Relaxed point defects in Sn3GeO8 (Immm)

Each is one defect in a periodic cell, named by the atoms that it adds and removes. Nearby atoms may have rearranged, and its site needn't be the most stable one. Unless it was free, the lattice is the bulk crystal's, which may come from another functional.

O in place of one Sn atom (Ge8O65Sn23, charge -2), loosely relaxed in r2SCAN:
96
Lattice="6.2385 6.609 -6.627 6.2385 6.609 6.627 6.2385 -6.609 -6.627" pbc="T T T"
Sn 10.915 -0.004 -9.926
O 12.462 1.321 -9.889
O 11.034 3.319 -8.712
O 13.952 3.321 -8.631
O 7.907 0.077 -7.874
O 10.84 0.07 -7.882
O 7.537 -4.029 -7.306
Sn 10.926 3.318 -6.65
Sn 6.284 6.561 -6.653
O 9.407 -1.878 -6.648
Ge 9.367 -0.082 -6.623
Sn 6.249 -0.032 -6.607
Sn 12.467 0.005 -6.622
O 9.381 1.963 -6.634
O 12.488 2.02 -6.581
Sn 7.805 3.259 -6.631
Sn 14.04 3.334 -6.603
O 6.24 4.569 -6.625
O 9.348 4.637 -6.612
O 12.492 4.622 -6.586
O 15.615 4.679 -6.557
Ge 9.407 6.633 -6.599
O 7.917 0.086 -5.366
O 10.839 0.062 -5.357
O 7.883 6.584 -5.377
O 14.167 6.646 -5.363
O 17.111 6.685 -5.388
O 10.868 6.463 -5.333
O 4.782 -3.352 -4.563
O 4.766 3.293 -4.559
O 7.671 3.288 -4.559
O 10.982 3.301 -4.573
O 7.614 -3.351 -4.515
O 13.917 3.317 -4.495
Sn 9.283 -3.313 -3.419
Ge 6.274 -3.301 -3.326
O 6.226 -1.321 -3.3
O 9.352 -1.299 -3.297
Sn 4.668 0.002 -3.297
Sn 7.793 -0.008 -3.321
Sn 10.9 -0.007 -3.315
O 9.348 1.306 -3.272
O 12.46 1.341 -3.297
O 6.23 1.352 -3.295
Sn 3.124 3.298 -3.28
Ge 6.218 3.299 -3.308
Sn 9.317 3.303 -3.311
Ge 12.389 3.298 -3.341
O 6.231 5.251 -3.321
O 9.325 5.3 -3.295
O 12.474 5.255 -3.296
O 15.586 5.297 -3.308
Sn 7.788 6.628 -3.312
Sn 10.901 6.593 -3.287
Sn 14.029 6.614 -3.283
O 9.36 7.897 -3.315
O 12.462 7.948 -3.312
O 15.596 7.905 -3.329
Ge 12.446 9.906 -3.3
O 3.095 1.304 -3.245
O 4.773 3.303 -2.069
O 7.669 3.307 -2.064
O 10.972 3.331 -2.087
O 10.977 9.905 -2.076
O 13.927 9.901 -2.072
O 13.805 3.306 -2.046
O 1.692 -0.081 -1.248
O 4.617 -0.099 -1.247
O 7.92 0.02 -1.229
O 10.826 -0.014 -1.235
O 7.895 6.633 -1.232
O 10.776 6.661 -1.232
O 12.503 2.016 -0.371
Sn 6.248 0.025 0.02
Ge 9.379 0.05 0.008
O 6.214 2.022 0.007
O 9.407 2.014 -0.008
Sn 4.555 3.327 0.02
Sn 7.766 3.31 0.01
Sn 10.981 3.445 0.01
O 6.212 4.61 0.003
O 9.317 4.68 0.016
O 12.459 4.667 -0.005
Ge 9.347 6.624 0.018
O 12.463 8.591 -0.001
Sn 10.908 9.897 -0.02
O 3.303 1.808 0.127
O 9.337 8.584 0.059
O 7.887 6.628 1.267
O 10.779 6.663 1.274
O 4.787 3.331 2.09
O 7.679 3.304 2.081
Sn 9.361 3.296 3.301
O 6.229 5.262 3.349
O 9.353 5.298 3.288
Sn 7.789 6.595 3.326

O in place of one Sn atom (Ge8O65Sn23, charge -4), loosely relaxed in r2SCAN:
96
Lattice="6.2385 6.609 -6.627 6.2385 6.609 6.627 6.2385 -6.609 -6.627" pbc="T T T"
Sn 10.932 0.002 -9.991
O 9.348 -1.307 -9.866
O 9.347 1.31 -9.859
O 12.498 1.352 -9.862
Sn 9.373 3.304 -9.937
Ge 12.497 3.293 -9.942
O 11.042 3.315 -8.686
O 13.957 3.349 -8.679
O 7.909 -0.001 -7.85
O 10.822 -0.001 -7.893
Sn 7.751 -3.4 -6.621
O 6.247 -1.979 -6.638
O 9.334 -1.97 -6.632
Sn 6.249 0.003 -6.597
Ge 9.357 0.003 -6.627
O 9.326 1.975 -6.637
O 12.485 1.995 -6.642
Sn 10.911 3.292 -6.628
Sn 14.046 3.286 -6.616
Sn 7.742 3.412 -6.623
O 6.241 4.644 -6.551
O 9.388 4.629 -6.64
O 12.472 4.586 -6.613
O 6.257 -4.635 -6.538
O 15.547 4.612 -6.473
Ge 15.556 6.606 -6.39
O 7.917 0.008 -5.363
O 10.836 0.01 -5.442
O 10.831 6.612 -5.367
O 8.041 6.609 -5.346
O 14.037 6.618 -5.311
O 16.943 6.62 -5.306
O 11.033 3.337 -4.57
O 13.949 3.363 -4.563
O 4.798 -3.311 -4.525
O 7.718 -3.313 -4.526
O 4.802 3.303 -4.524
O 7.718 3.31 -4.528
O 12.556 1.377 -3.572
O 9.396 -1.306 -3.485
Sn 10.989 0.005 -3.389
O 9.395 1.307 -3.431
Sn 7.82 6.61 -3.412
O 6.264 -1.346 -3.335
Sn 4.7 0.001 -3.311
Sn 7.85 -0.004 -3.259
O 6.267 1.345 -3.33
Sn 3.134 3.307 -3.314
Ge 6.259 3.316 -3.315
Sn 9.382 3.299 -3.31
Ge 12.501 3.271 -3.328
O 12.48 5.257 -3.267
Sn 10.922 6.611 -3.318
Sn 14.036 6.61 -3.259
O 12.48 7.965 -3.261
O 6.258 5.259 -3.241
O 9.389 5.29 -3.238
O 9.388 7.931 -3.233
O 11.047 3.235 -2.09
O 4.802 3.298 -2.06
O 7.716 3.271 -2.056
O 13.945 3.271 -2.089
O 11.043 9.997 -2.09
O 13.941 9.955 -2.092
O 11.57 0.055 -1.466
O 10.098 -0.102 -1.354
O 1.799 0.004 -1.334
O 4.577 -0.001 -1.26
O 7.929 6.605 -1.286
O 7.776 -0.013 -1.216
O 10.833 6.607 -1.247
Ge 3.005 0.003 -0.027
Sn 6.177 -0.002 -0.002
O 3.154 1.985 -0.011
O 6.238 2.02 0.003
Sn 10.986 3.195 0.011
Sn 4.679 3.318 -0.003
Sn 7.815 3.313 0.005
O 6.253 4.611 -0.01
O 9.413 4.624 -0.021
Sn 6.277 6.608 -0.044
Ge 9.385 6.607 -0.022
O 9.409 8.586 -0.025
O 12.482 8.596 -0.017
Sn 10.975 10.024 0.013
O 9.325 1.977 0.085
O 7.945 6.607 1.208
O 10.826 6.61 1.248
O 7.717 3.24 2.058
O 4.8 3.264 2.055
O 6.31 5.234 3.06
O 9.399 5.293 3.218
O 9.4 7.927 3.218
Sn 3.143 3.315 3.316
Ge 6.262 3.339 3.296
Sn 7.832 6.609 3.353

O in place of one Sn atom (Ge8O65Sn23, charge -1, atomic moments summing to 0.9 μB), loosely relaxed in r2SCAN:
96
Lattice="6.2385 6.609 -6.627 6.2385 6.609 6.627 6.2385 -6.609 -6.627" pbc="T T T"
O 9.352 -1.32 -9.933
Sn 10.918 -0.002 -9.921
O 12.469 1.32 -9.886
O 11.033 3.318 -8.711
O 13.944 3.328 -8.629
O 7.902 0.052 -7.877
O 10.838 0.063 -7.878
O 7.515 -3.747 -7.192
O 9.381 -1.889 -6.656
Sn 10.925 3.303 -6.654
Ge 9.365 -0.079 -6.625
Sn 6.254 -0.019 -6.611
Sn 12.47 0.011 -6.622
O 9.378 1.959 -6.642
O 12.496 2.024 -6.564
Sn 7.803 3.249 -6.637
Sn 14.039 3.343 -6.595
O 9.347 4.629 -6.62
O 15.621 4.681 -6.552
Sn 6.287 6.556 -6.638
Ge 9.387 6.584 -6.621
O 12.483 4.623 -6.548
O 7.914 0.075 -5.37
O 10.832 0.051 -5.363
O 10.838 6.541 -5.353
O 7.891 6.583 -5.38
O 14.162 6.645 -5.364
O 17.116 6.697 -5.386
O 4.78 -3.362 -4.568
O 4.794 3.291 -4.573
O 7.678 3.287 -4.564
O 10.974 3.301 -4.573
O 7.62 -3.35 -4.517
O 13.919 3.313 -4.442
Sn 9.283 -3.31 -3.406
Ge 6.27 -3.307 -3.325
O 6.23 -1.327 -3.302
O 9.356 -1.3 -3.283
Sn 4.671 -0.008 -3.303
Sn 7.798 -0.009 -3.321
Sn 10.899 -0.006 -3.316
O 3.106 1.302 -3.26
O 6.232 1.346 -3.292
O 9.35 1.305 -3.272
O 12.459 1.341 -3.308
Sn 3.172 3.294 -3.311
Ge 6.236 3.296 -3.313
Sn 9.317 3.299 -3.31
Ge 12.372 3.287 -3.347
O 12.472 5.236 -3.272
O 6.236 5.25 -3.326
O 9.335 5.297 -3.3
Sn 7.793 6.621 -3.305
Sn 10.9 6.597 -3.287
Sn 14.031 6.606 -3.288
O 9.357 7.898 -3.31
O 12.462 7.937 -3.316
O 15.594 7.899 -3.325
Ge 12.445 9.901 -3.311
Sn 15.595 9.899 -3.327
O 4.787 3.304 -2.071
O 7.673 3.307 -2.062
O 10.982 3.308 -2.074
O 10.98 9.904 -2.086
O 13.921 9.9 -2.079
O 13.857 3.173 -1.992
O 1.678 -0.051 -1.256
O 4.606 -0.096 -1.246
O 7.922 0.014 -1.228
O 10.849 0.027 -1.228
O 7.898 6.632 -1.231
O 10.782 6.651 -1.229
O 12.597 2.065 -0.332
Sn 6.25 0.025 0.013
Ge 9.381 0.048 0.011
O 3.231 1.818 0.028
O 6.185 2.022 -0.004
O 9.389 2.007 -0.007
Sn 7.752 3.307 0.008
Sn 4.562 3.356 0.012
Sn 10.94 3.42 0.016
O 6.213 4.618 0.002
O 9.312 4.675 0.013
O 12.43 4.658 0.002
Ge 9.346 6.624 0.016
O 12.462 8.593 -0.012
Sn 10.912 9.892 -0.033
O 12.482 11.177 -0.01
O 9.334 8.591 0.072
O 7.891 6.625 1.262
O 10.788 6.644 1.265
O 4.773 3.306 2.074
O 7.674 3.295 2.073
O 6.227 5.26 3.334
O 9.351 5.293 3.29
Sn 7.791 6.593 3.312

O in place of one Sn atom (Ge8O65Sn23, charge -3, atomic moments summing to 0.9 μB), loosely relaxed in r2SCAN:
96
Lattice="6.2385 6.609 -6.627 6.2385 6.609 6.627 6.2385 -6.609 -6.627" pbc="T T T"
Sn 10.91 0.001 -10.028
O 9.333 -1.312 -9.889
O 9.333 1.313 -9.882
O 12.478 1.347 -9.89
Ge 12.483 3.285 -9.947
O 11.031 3.315 -8.695
O 13.938 3.325 -8.691
O 7.894 -0.002 -7.872
O 10.812 -0.001 -7.914
Ge 9.349 0.001 -6.665
O 6.231 -4.608 -6.587
Sn 7.755 -3.396 -6.628
O 6.25 -1.976 -6.631
O 9.33 -1.965 -6.642
Sn 6.239 0.002 -6.612
O 6.249 1.979 -6.636
O 9.328 1.967 -6.646
O 12.482 1.995 -6.641
Sn 10.914 3.288 -6.636
Sn 14.042 3.296 -6.63
Sn 7.752 3.401 -6.628
O 6.228 4.613 -6.585
O 9.396 4.62 -6.622
O 12.478 4.593 -6.628
O 15.566 4.644 -6.617
Ge 9.283 6.61 -6.621
Ge 15.558 6.608 -6.493
O 10.821 0.003 -5.452
O 7.921 0.003 -5.376
O 8.036 6.611 -5.353
O 10.842 6.612 -5.379
O 14.053 6.614 -5.346
O 16.888 6.614 -5.343
O 11.027 3.304 -4.569
O 13.928 3.324 -4.569
O 4.783 -3.309 -4.534
O 7.706 -3.301 -4.537
O 4.783 3.304 -4.534
O 7.706 3.297 -4.537
O 9.375 -1.3 -3.368
Sn 10.944 0 -3.422
O 9.376 1.3 -3.354
O 12.482 1.346 -3.416
Sn 7.807 6.609 -3.419
Sn 3.119 -3.303 -3.311
O 6.252 -1.345 -3.326
Sn 4.679 0 -3.308
Sn 7.813 0 -3.302
O 6.253 1.344 -3.322
Sn 3.119 3.304 -3.312
Ge 6.245 3.325 -3.32
Sn 9.366 3.305 -3.314
Ge 12.479 3.294 -3.318
O 6.239 5.263 -3.266
O 9.375 5.292 -3.254
O 12.469 5.26 -3.291
Sn 10.904 6.609 -3.321
Sn 14.029 6.61 -3.292
O 12.469 7.96 -3.285
O 9.375 7.927 -3.248
O 4.793 3.299 -2.068
O 7.699 3.29 -2.065
O 11.026 3.273 -2.086
O 13.93 3.279 -2.093
O 13.929 9.944 -2.094
O 11.025 9.952 -2.087
O 1.866 -0.003 -1.319
O 4.615 -0.003 -1.262
O 10.599 -0.021 -1.347
O 7.924 6.607 -1.284
O 7.903 -0.005 -1.225
O 10.814 6.608 -1.245
O 11.949 0.011 -0.996
Sn 6.263 6.609 -0.07
Sn 6.21 0 -0.014
O 3.158 1.99 0
O 6.24 2.015 -0.009
O 9.332 1.962 -0.004
Sn 10.968 3.24 0.012
Sn 4.676 3.321 -0.01
Sn 7.806 3.31 -0.004
O 6.245 4.612 -0.01
O 9.389 4.628 -0.004
Ge 9.363 6.609 -0.006
O 9.388 8.59 -0.008
Sn 10.967 9.98 0.012
O 7.905 6.61 1.226
O 10.814 6.611 1.246
O 4.79 3.301 2.057
O 7.691 3.28 2.057
O 6.243 5.263 3.21
O 9.379 5.294 3.214
O 9.379 7.925 3.219
Sn 3.127 3.304 3.312
Ge 6.24 3.315 3.309
Sn 7.816 6.609 3.379

O in place of one Sn atom (Ge8O65Sn23, charge +1, atomic moments summing to 0.8 μB), loosely relaxed in r2SCAN:
96
Lattice="6.2385 6.609 -6.627 6.2385 6.609 6.627 6.2385 -6.609 -6.627" pbc="T T T"
Sn 10.924 -0.011 -9.957
O 12.475 1.334 -9.967
O 9.35 -1.314 -9.932
O 11.025 3.295 -8.727
O 13.937 3.303 -8.731
O 7.887 -0.023 -7.854
O 10.795 0 -7.901
O 12.489 1.999 -6.655
Sn 10.934 3.294 -6.655
Sn 14.041 3.305 -6.653
O 9.37 4.626 -6.665
O 12.487 4.6 -6.655
O 15.599 4.67 -6.694
Sn 7.824 -3.357 -6.648
O 6.245 -2.091 -6.632
O 9.348 -1.971 -6.641
Sn 6.24 -0.026 -6.597
Ge 9.357 -0.011 -6.645
O 9.365 1.943 -6.633
O 6.24 1.993 -6.617
Sn 7.809 3.288 -6.628
Ge 9.384 6.569 -6.556
Ge 15.518 6.621 -6.538
O 7.917 -0.035 -5.372
O 10.829 -0.012 -5.436
O 16.925 6.48 -5.362
O 7.941 6.577 -5.448
O 10.851 6.58 -5.363
O 14.085 6.59 -5.351
O 4.788 -3.334 -4.597
O 7.689 -3.349 -4.598
O 4.789 3.314 -4.562
O 7.682 3.307 -4.569
O 11.024 3.289 -4.578
O 13.942 3.307 -4.57
Sn 10.952 0.016 -3.413
O 12.498 1.343 -3.355
Sn 7.804 6.597 -3.423
Ge 6.239 -3.327 -3.338
O 6.254 -1.36 -3.334
Sn 4.681 -0.023 -3.302
Sn 7.814 -0.007 -3.299
O 3.112 1.283 -3.299
O 6.241 1.328 -3.32
O 9.382 1.291 -3.309
Sn 3.119 3.294 -3.314
Ge 6.24 3.301 -3.309
Sn 9.353 3.304 -3.334
Ge 12.472 3.305 -3.336
O 12.478 5.247 -3.294
O 6.241 5.253 -3.292
O 9.364 5.294 -3.313
Sn 10.914 6.596 -3.303
Sn 14.032 6.598 -3.288
O 9.372 7.911 -3.33
O 12.474 7.945 -3.299
O 15.588 7.899 -3.317
Ge 12.481 9.896 -3.31
O 9.406 -1.288 -3.232
O 4.781 3.284 -2.075
O 7.695 3.274 -2.076
O 11.009 3.298 -2.083
O 13.918 3.262 -2.066
O 11.047 9.927 -2.056
O 13.932 9.917 -2.072
O 1.865 0.195 -1.332
O 7.922 6.637 -1.311
O 4.577 -0.015 -1.233
O 7.917 0.029 -1.226
O 10.844 0.276 -1.195
O 10.833 6.577 -1.238
O 12.006 0.477 -0.355
O 12.291 1.844 -0.165
Sn 6.251 6.614 -0.097
O 12.533 11.288 -0.145
Sn 6.224 -0.006 -0.006
O 3.142 1.95 0.028
O 6.218 1.997 0.006
Sn 4.677 3.312 -0.003
Sn 7.757 3.304 -0.007
Sn 10.834 3.355 -0.026
O 6.226 4.618 -0.021
O 9.304 4.67 -0.021
Ge 9.356 6.636 -0.044
O 9.382 8.59 -0.013
Sn 10.946 9.95 0.014
O 9.315 1.971 0.064
O 7.898 6.63 1.181
O 10.802 6.584 1.241
O 4.792 3.327 2.073
O 7.676 3.313 2.066
Sn 7.804 6.58 3.211
Sn 3.132 3.3 3.307
Sn 9.357 3.287 3.292
O 6.243 5.273 3.327
O 9.359 5.287 3.276

Ge in place of one O atom (Ge9O63Sn24, charge +2), loosely relaxed in r2SCAN:
96
Lattice="6.2385 6.609 -6.627 6.2385 6.609 6.627 6.2385 -6.609 -6.627" pbc="T T T"
Ge 12.476 2.297 -10.799
Sn 10.89 -0.088 -9.966
Ge 12.477 3.766 -9.01
O 10.735 3.379 -8.509
O 14.221 3.387 -8.508
O 7.911 -0.017 -7.878
O 10.833 0.051 -7.908
O 12.476 4.521 -7.007
Sn 7.85 -3.282 -6.69
O 9.4 -1.955 -6.677
O 12.478 2.028 -6.686
Ge 9.353 -0.011 -6.634
O 6.239 1.97 -6.616
Sn 7.782 3.28 -6.626
O 6.239 4.585 -6.618
Ge 9.365 6.593 -6.636
Ge 15.59 6.592 -6.637
O 9.317 1.917 -6.542
Sn 10.846 3.259 -6.492
Sn 14.108 3.259 -6.492
O 9.32 4.644 -6.525
O 15.636 4.643 -6.523
O 6.238 -4.612 -6.282
O 7.889 -0.068 -5.387
O 10.821 0.002 -5.411
O 10.85 6.537 -5.4
O 14.105 6.536 -5.401
O 7.904 6.613 -5.399
O 17.049 6.61 -5.4
O 4.642 -3.413 -4.66
O 7.837 -3.42 -4.661
O 4.788 3.293 -4.554
O 7.691 3.297 -4.553
O 11.048 3.339 -4.513
O 13.907 3.342 -4.513
O 9.35 -1.311 -3.368
Sn 10.923 -0.034 -3.339
Sn 4.642 0.065 -3.337
Sn 7.835 0.062 -3.338
O 9.4 1.307 -3.349
O 12.478 1.325 -3.339
O 6.24 1.36 -3.329
Sn 3.139 3.291 -3.302
Ge 6.24 3.269 -3.321
Sn 9.34 3.288 -3.301
Ge 12.478 3.284 -3.276
O 6.239 5.229 -3.313
O 12.478 5.24 -3.261
O 9.392 5.273 -3.302
O 15.569 5.275 -3.302
Sn 7.83 6.514 -3.338
Sn 10.93 6.602 -3.321
Sn 14.028 6.6 -3.322
O 9.352 7.884 -3.333
O 12.479 7.94 -3.314
O 15.602 7.886 -3.337
Sn 9.42 9.899 -3.327
Ge 12.478 9.892 -3.313
O 6.238 -1.22 -3.186
O 11.033 3.227 -2.065
O 13.924 3.229 -2.064
O 4.791 3.286 -2.073
O 7.689 3.289 -2.073
O 11.044 9.898 -2.067
O 13.912 9.899 -2.066
O 1.653 0.009 -1.26
O 4.552 -0.026 -1.267
O 7.925 -0.027 -1.267
O 10.824 0.007 -1.261
O 10.806 6.592 -1.251
O 7.881 6.66 -1.282
Sn 6.238 -0.022 -0.051
O 3.145 1.938 -0.053
O 9.333 1.939 -0.052
Sn 10.866 3.327 -0.063
O 9.316 4.655 -0.052
O 6.239 1.97 -0.024
Sn 4.704 3.282 -0.01
Sn 7.774 3.282 -0.01
O 6.239 4.603 -0.023
O 12.478 4.561 -0.014
Sn 6.239 6.604 -0.014
Ge 9.364 6.598 -0.007
Sn 12.478 6.578 -0.019
Sn 10.935 9.889 0.001
Sn 12.476 13.177 -0.039
O 9.399 8.526 0.083
O 10.829 6.542 1.24
O 7.897 6.611 1.216
O 4.809 3.279 2.055
O 7.669 3.282 2.054
Sn 9.295 3.291 3.301
O 6.239 5.241 3.303
O 9.367 5.3 3.263
Sn 7.792 6.576 3.289
O 9.315 7.917 3.278

Ge in place of one O atom (Ge9O63Sn24, charge +4), loosely relaxed in r2SCAN:
96
Lattice="6.2385 6.609 -6.627 6.2385 6.609 6.627 6.2385 -6.609 -6.627" pbc="T T T"
Sn 10.895 -0.016 -9.979
O 12.389 1.416 -9.999
O 13.934 3.175 -8.691
O 11.002 3.367 -8.671
O 10.855 -0.044 -7.896
O 7.902 0.086 -7.905
Sn 7.803 3.004 -6.825
O 9.352 -1.963 -6.66
Ge 9.366 -0.047 -6.67
Sn 7.791 -3.281 -6.61
O 9.445 1.914 -6.649
O 12.469 1.994 -6.593
Sn 10.943 3.325 -6.597
Sn 14.041 3.283 -6.602
O 12.496 4.613 -6.634
O 15.588 4.652 -6.647
O 6.262 -4.623 -6.541
Sn 12.448 -0.001 -6.527
O 6.399 4.615 -6.522
O 9.21 4.64 -6.476
O 10.786 6.572 -5.455
O 7.895 0.026 -5.436
O 10.779 -0.042 -5.387
O 14.155 6.625 -5.397
O 17.055 6.569 -5.431
Ge 7.886 5.233 -5.063
O 4.796 -3.226 -4.551
O 7.744 3.423 -4.64
O 7.698 -3.274 -4.542
O 13.928 3.301 -4.543
O 4.813 3.377 -4.532
O 11.006 3.36 -4.525
O 9.173 5.348 -3.5
O 9.369 7.943 -3.457
Sn 4.69 -0.001 -3.384
Sn 7.811 0.023 -3.36
Sn 10.912 -0.001 -3.356
O 9.359 1.32 -3.377
O 6.253 1.373 -3.378
O 6.379 5.342 -3.436
Sn 10.906 6.604 -3.366
O 15.613 7.933 -3.35
O 12.444 7.967 -3.356
Ge 6.229 -3.221 -3.303
Sn 9.369 -3.248 -3.296
O 3.114 -1.277 -3.252
O 6.263 -1.313 -3.297
O 9.346 -1.276 -3.319
O 3.149 1.318 -3.264
O 12.467 1.354 -3.268
Ge 12.496 3.326 -3.303
Sn 15.582 3.324 -3.303
O 12.469 5.288 -3.325
O 15.577 5.319 -3.322
Sn 14.036 6.65 -3.346
Ge 6.195 3.25 -3.248
Sn 9.413 3.28 -3.205
Sn 7.746 6.941 -2.981
O 7.686 3.312 -2.099
O 13.93 9.903 -2.139
O 11.05 3.344 -2.03
O 13.929 3.302 -2.048
O 4.782 3.355 -2.05
O 11.045 9.947 -2.048
O 4.672 -0.002 -1.327
O 7.917 0.025 -1.28
O 10.756 -0.013 -1.306
O 10.752 6.578 -1.297
O 1.7 0.05 -1.155
O 7.902 6.61 -1.096
Sn 12.368 0.033 -0.154
Ge 3.288 0.154 -0.206
Sn 12.463 6.565 -0.07
Sn 6.299 0.003 -0.021
Ge 9.331 0 -0.019
O 3.13 1.977 0.036
O 6.223 2.005 -0.015
O 9.372 1.962 -0.028
Sn 7.797 3.292 0.01
Sn 10.919 3.312 0.036
Sn 4.707 3.356 0.019
O 6.271 4.62 -0.008
O 9.351 4.646 -0.005
O 12.475 4.594 -0.014
O 9.385 8.566 0.035
O 12.398 8.569 0.022
Sn 10.916 9.952 0.027
Ge 9.382 6.604 0.071
O 10.841 6.577 1.22
O 7.919 6.619 1.291
O 7.688 3.322 2.057
O 4.775 3.357 2.072
Ge 6.226 3.321 3.271
Sn 9.374 3.327 3.269
Sn 7.81 6.642 3.318
O 6.255 5.291 3.361

Ge in place of one O atom (Ge9O63Sn24, charge +6), loosely relaxed in r2SCAN:
96
Lattice="6.2385 6.609 -6.627 6.2385 6.609 6.627 6.2385 -6.609 -6.627" pbc="T T T"
Sn 9.341 -3.28 -9.908
Sn 10.713 0.11 -9.935
O 12.173 1.459 -9.876
O 13.939 3 -8.717
O 10.939 3.429 -8.634
O 10.836 -0.086 -7.9
O 7.872 0.052 -7.88
Sn 7.74 2.99 -6.826
O 9.398 1.911 -6.655
Sn 7.756 -3.293 -6.605
O 9.326 -1.967 -6.61
Ge 9.336 -0.064 -6.627
O 12.478 1.963 -6.638
Sn 10.941 3.255 -6.562
Sn 14.044 3.252 -6.569
O 12.485 4.569 -6.627
O 15.572 4.632 -6.627
Sn 12.53 6.579 -6.625
Ge 15.565 6.588 -6.642
O 6.233 -4.634 -6.538
O 6.217 -2.028 -6.548
Sn 12.45 -0.025 -6.548
O 6.394 4.584 -6.506
O 9.186 4.621 -6.429
O 10.706 6.546 -5.484
O 7.878 0.02 -5.403
O 10.779 -0.022 -5.379
O 14.147 6.615 -5.386
O 17.018 6.557 -5.346
Ge 8.308 5.029 -4.919
O 7.415 6.524 -4.839
O 7.708 3.373 -4.566
O 7.667 -3.418 -4.495
O 4.719 -3.219 -4.525
O 10.977 3.291 -4.494
O 13.938 3.268 -4.529
O 4.866 3.434 -4.485
O 9.519 7.996 -3.478
Sn 4.643 -0.078 -3.419
O 6.232 1.235 -3.406
O 9.273 5.241 -3.429
O 12.448 5.248 -3.366
Sn 10.914 6.569 -3.352
O 12.415 7.957 -3.36
Ge 6.134 -3.186 -3.298
Sn 9.432 -3.211 -3.326
O 6.258 -1.354 -3.301
O 9.365 -1.283 -3.3
Sn 7.825 -0.044 -3.343
Sn 10.934 -0.008 -3.31
O 9.351 1.266 -3.313
O 12.469 1.36 -3.263
Ge 12.499 3.301 -3.299
O 15.537 5.322 -3.298
Sn 13.964 6.629 -3.326
O 15.464 7.981 -3.3
O 3.054 -1.27 -3.23
O 3.161 1.318 -3.244
Ge 6.161 2.997 -3.221
Sn 9.445 3.185 -3.05
Sn 7.749 7.508 -2.93
O 7.609 3.315 -2.108
O 13.887 9.923 -2.12
O 11.103 3.332 -1.985
O 13.926 3.314 -2.039
O 4.796 3.35 -2.045
O 11.056 9.971 -2.048
O 4.705 -0.008 -1.363
O 7.899 -0.021 -1.273
O 10.751 6.541 -1.302
O 10.794 -0.051 -1.232
O 7.861 6.541 -1.25
O 1.715 0.049 -1.083
Ge 3.326 0.281 -0.294
O 9.351 1.942 -0.063
O 9.322 4.613 -0.06
Sn 12.442 6.546 -0.051
Sn 12.398 0 -0.002
O 3.144 2.042 0.017
O 6.193 1.981 -0.016
Sn 7.772 3.26 0.041
Sn 4.71 3.389 0.028
O 6.279 4.613 -0.021
Ge 9.355 6.57 0.008
O 9.385 8.55 -0.009
Sn 10.919 9.967 0.022
Sn 10.906 3.288 0.065
O 12.357 8.545 0.07
O 10.794 6.538 1.203
O 7.921 6.62 1.241
O 7.667 3.329 2.066
O 4.805 3.403 2.06
Ge 6.221 3.328 3.278
Sn 9.307 3.354 3.306
O 6.269 5.305 3.346
Sn 7.795 6.672 3.303

Ge in place of one O atom (Ge9O63Sn24, charge +3, atomic moments summing to 0.8 μB), loosely relaxed in r2SCAN:
96
Lattice="6.2385 6.609 -6.627 6.2385 6.609 6.627 6.2385 -6.609 -6.627" pbc="T T T"
Ge 12.477 2.236 -10.916
Sn 10.858 -0.116 -9.947
Ge 12.477 3.863 -8.928
O 10.804 3.273 -8.546
O 14.151 3.275 -8.546
O 7.913 -0.012 -7.877
O 10.837 0.058 -7.906
O 12.477 4.524 -7.045
Sn 7.857 -3.263 -6.692
O 9.402 -1.948 -6.673
Ge 9.351 -0.01 -6.63
O 6.239 1.973 -6.608
O 12.478 2.026 -6.647
Sn 7.78 3.279 -6.631
O 9.336 4.635 -6.57
O 15.619 4.635 -6.569
Ge 9.367 6.596 -6.636
Ge 15.588 6.595 -6.636
O 9.313 1.917 -6.547
Sn 10.844 3.238 -6.484
Sn 14.111 3.238 -6.484
O 6.239 -4.614 -6.272
O 7.888 -0.069 -5.386
O 10.815 -0.002 -5.406
O 10.849 6.529 -5.404
O 14.107 6.529 -5.404
O 7.894 6.609 -5.383
O 17.061 6.609 -5.383
O 4.695 -3.373 -4.635
O 7.784 -3.375 -4.635
O 4.786 3.319 -4.553
O 7.692 3.32 -4.553
O 11.049 3.345 -4.511
O 13.906 3.345 -4.511
O 9.406 1.306 -3.35
O 9.349 7.882 -3.354
O 15.606 7.882 -3.354
O 3.142 -1.317 -3.334
O 9.336 -1.317 -3.335
Sn 10.923 -0.042 -3.334
Sn 4.64 0.078 -3.342
Sn 7.837 0.078 -3.342
O 12.478 1.317 -3.336
O 6.239 1.362 -3.334
Sn 3.134 3.284 -3.298
Ge 6.239 3.273 -3.325
Sn 9.344 3.283 -3.298
Ge 12.478 3.279 -3.273
O 12.478 5.239 -3.258
O 6.24 5.276 -3.307
O 9.415 5.265 -3.295
O 15.541 5.266 -3.295
Sn 7.86 6.493 -3.321
Sn 10.94 6.605 -3.32
Sn 14.015 6.605 -3.32
O 12.478 7.947 -3.325
Ge 12.478 9.894 -3.313
O 6.238 -1.227 -3.225
O 11.035 3.217 -2.061
O 13.921 3.218 -2.06
O 4.793 3.303 -2.077
O 7.685 3.303 -2.077
O 11.035 9.887 -2.07
O 13.921 9.887 -2.07
O 1.658 0.015 -1.251
O 4.562 -0.017 -1.271
O 7.916 -0.018 -1.271
O 10.819 0.015 -1.251
O 10.804 6.598 -1.25
O 7.88 6.669 -1.279
Sn 10.861 3.346 -0.065
Sn 6.239 -0.001 -0.043
O 3.139 1.947 -0.024
O 9.34 1.947 -0.024
O 6.24 1.983 -0.024
Sn 4.704 3.29 -0.01
Sn 7.775 3.29 -0.01
O 6.239 4.607 -0.025
O 12.478 4.565 -0.026
O 9.315 4.661 -0.049
Sn 6.239 6.603 -0.002
Ge 9.366 6.599 -0.004
Sn 12.478 6.585 -0.02
Sn 10.936 9.888 -0.004
O 12.477 11.189 -0.006
Sn 12.477 13.164 -0.045
O 9.403 8.526 0.081
O 10.829 6.54 1.241
O 7.903 6.606 1.221
O 4.807 3.289 2.052
O 7.671 3.29 2.052
Sn 3.179 3.286 3.289
Sn 9.299 3.286 3.289
O 6.239 5.236 3.319
Sn 7.794 6.567 3.293
O 9.31 7.915 3.277
